Relaxed surfaces of FeTlF6 (R-3)

Miller indices refer to the conventional cell with roughly a = 5.2 Å, c = 14.3 Å. A slab's termination, or an adsorbate's site, needn't be the most stable one. Unless it was free, the lattice is the bulk crystal's, which may come from another functional.

A (01-12) slab (24 F, 4 Fe and 4 Tl atoms), relaxed in r2SCAN+U:
32
Lattice="5.1811 0 0 0 5.6482 0 0 0 29.3737" pbc="T T F"
F 4.497 0.731 7.201
F 1.087 2.531 8.353
F 1.7 5.469 8.414
Fe 0.086 0.882 8.797
Tl 2.63 3.732 9.197
F 3.756 1.965 9.513
F 4.428 4.847 9.466
F 0.784 1.106 10.665
F 1.756 3.936 11.144
F 4.107 3.166 12.234
F 3.423 0.137 12.263
Tl 0.017 1.332 12.664
Fe 2.573 4.158 12.909
F 1.725 2.484 13.37
F 1.002 5.176 13.377
F 4.46 1.583 14.718
F 3.312 4.375 14.657
F 1.589 0.782 15.998
F 0.866 3.475 16.006
Fe 0.018 1.801 16.466
Tl 2.574 4.626 16.711
F 4.349 0.174 17.112
F 3.666 2.792 17.141
F 0.835 2.022 18.231
F 1.807 4.853 18.71
F 3.344 1.112 19.909
F 4.015 3.994 19.861
Tl 5.141 2.227 20.177
Fe 2.505 5.077 20.578
F 0.891 0.49 20.96
F 1.503 3.428 21.022
F 3.275 5.227 22.174

A (11-26) slab (36 F, 6 Fe and 6 Tl atoms), relaxed in r2SCAN+U:
48
Lattice="7.6646 0 0 -3.5023 8.2623 0 0 0 24.0556" pbc="T T F"
F 1.924 0.371 6.797
F 4.251 2.283 7.133
F -0.198 2.51 7.128
F -1.707 4.66 7.479
Tl 1.992 2.147 7.642
Fe 5.819 2.792 7.983
F 2.229 4.161 8.012
F 1.149 6.738 8.001
F 3.745 6.299 8.975
F 6.127 1.255 9.081
Fe 1.871 5.727 9.284
Tl -1.901 5.732 9.399
F 5.089 3.593 9.539
F 1.349 1.977 9.711
F 0.097 4.941 9.693
F -1.255 7.744 9.727
F 2.595 4.554 10.715
F 1.671 7.066 10.694
F 3.74 1.472 10.847
Fe 1.94 0.816 11.152
Tl 5.776 0.809 11.215
F 0.165 0.098 11.33
F -2.168 5.461 11.57
F -1.141 2.81 11.671
F 1.595 2.257 12.372
F -0.882 7.868 12.474
F 0.288 4.968 12.713
Tl 2.341 4.257 12.828
Fe -1.486 4.25 12.892
F 4.378 3.594 13.196
F 5.523 0.512 13.328
F 2.944 6.263 13.349
F -0.896 3.089 14.332
F -1.794 5.584 14.317
F 0.356 0.125 14.35
F 3.029 1.473 14.504
Tl -1.148 7.596 14.644
Fe 2.744 7.602 14.759
F 1.991 3.811 14.963
F 0.871 7.03 15.068
F 5.89 0.905 16.032
F 3.467 6.59 16.041
Fe 2.3 2.274 16.061
Tl 6.127 2.918 16.401
F 2.16 0.406 16.565
F 0.652 2.557 16.916
F 3.868 2.783 16.91
F -1.47 4.695 17.246

A (01-15) slab (60 F, 10 Fe and 10 Tl atoms), relaxed in r2SCAN+U with the first 30 atoms held:
80
Lattice="9.2515 0 0 2.9016 9.9476 0 0 0 26.5024" pbc="T T F"
F 2.924 2.904 11.123
F 4.375 7.878 11.123
F 6.148 0.137 11.32
F 7.599 5.111 11.32
F 1.116 0.546 11.812
F 2.567 5.52 11.812
Fe 3.995 4.232 12.041
Fe 5.446 9.206 12.041
F 5.423 2.943 12.27
F 6.874 7.917 12.27
F 9.643 3.353 12.762
F 11.093 8.326 12.762
F 3.615 0.586 12.959
F 5.066 5.559 12.959
Tl 5.719 1.03 13.251
Tl 7.17 6.004 13.251
F 7.823 1.475 13.544
F 9.274 6.449 13.544
F 3.247 3.682 13.741
F 4.698 8.656 13.741
F 7.466 4.091 14.233
F 8.917 9.065 14.233
Fe 8.894 2.803 14.461
Fe 10.345 7.777 14.461
F 1.071 1.514 14.69
F 2.522 6.488 14.69
F 5.29 1.924 15.182
F 6.741 6.897 15.182
F 9.965 4.13 15.379
F 11.416 9.104 15.379
F 4.806 5.165 6.35
F 5.412 7.635 7.661
F 3.685 0.655 7.825
F 8.429 6.839 8.017
Tl 4.777 5.46 8.312
F 3.494 3.484 8.404
Tl 7.105 8.577 8.431
F 6.891 4.688 8.636
F 9.003 9.558 8.563
F 8.258 1.801 8.784
F 2.967 6.533 8.989
F 1.619 1.646 9.208
Fe 3.498 1.88 9.302
F 5.364 1.959 9.593
Fe 8.187 5.696 9.577
Fe 7.005 0.866 9.743
F 9.553 4.33 9.682
F 6.717 7.015 9.877
F 11.271 9.442 10.025
F 6.324 9.926 10.314
F 4.763 4.867 10.384
F 9.427 6.955 10.459
Tl 9.695 2.436 10.786
Tl 2.258 7.433 10.809
F 7.636 2.139 11.133
F 5.254 4.895 15.369
Tl 3.195 4.598 15.717
Tl 4.282 9.549 15.694
F 3.462 0.079 16.044
F 8.127 2.169 16.118
F 9.467 7.056 16.188
F 4.52 7.54 16.478
F 6.171 0.019 16.625
F 3.336 2.704 16.82
Fe 5.885 6.168 16.76
Fe 4.702 1.338 16.925
F 7.525 5.075 16.91
Fe 9.391 5.155 17.2
F 2.02 5.388 17.294
F 0.67 0.502 17.513
F 4.632 5.233 17.719
F 5.998 2.347 17.867
F 6.788 7.424 17.939
F 9.396 3.551 18.099
Tl 8.686 8.405 18.072
Tl 8.112 1.576 18.19
F 4.46 0.196 18.485
F 9.204 6.38 18.678
F 10.378 9.348 18.842
F 8.083 1.872 20.152

A (11-20) slab (24 F, 4 Fe and 4 Tl atoms), relaxed in r2SCAN+U:
32
Lattice="5.6482 0 0 0.8956 7.6121 0 0 0 24.2037" pbc="T T F"
F 1.904 3.092 6.849
F 5.164 1.053 7.001
F 6.29 5.847 7.621
Tl 0.523 3.619 8.16
Fe 0.922 7.593 8.347
F 2.679 7.087 8.935
F 4.387 4.218 9.081
F 0.454 1.683 9.284
F 5.445 7.125 9.8
F 1.745 4.348 9.878
F 3.178 2.035 10.033
Fe 3.363 3.83 10.73
Tl 2.709 0.084 10.815
F 3.53 5.613 11.434
F 5.016 3.332 11.598
F 0.9 0.545 11.889
F 2.364 3.267 12.303
F 3.895 0.479 12.593
F 6.276 5.811 12.757
Tl 0.554 3.728 13.375
Fe 6.444 7.594 13.461
F 5.733 1.777 14.159
F 2.413 7.074 14.314
F 4.362 4.299 14.393
F 2.811 2.127 14.908
F 5.42 7.205 15.111
F 1.479 4.335 15.256
Fe 3.237 3.83 15.844
Tl 2.74 0.192 16.031
F 3.517 5.576 16.571
F 3.743 2.759 17.192
F 1.359 0.715 17.344
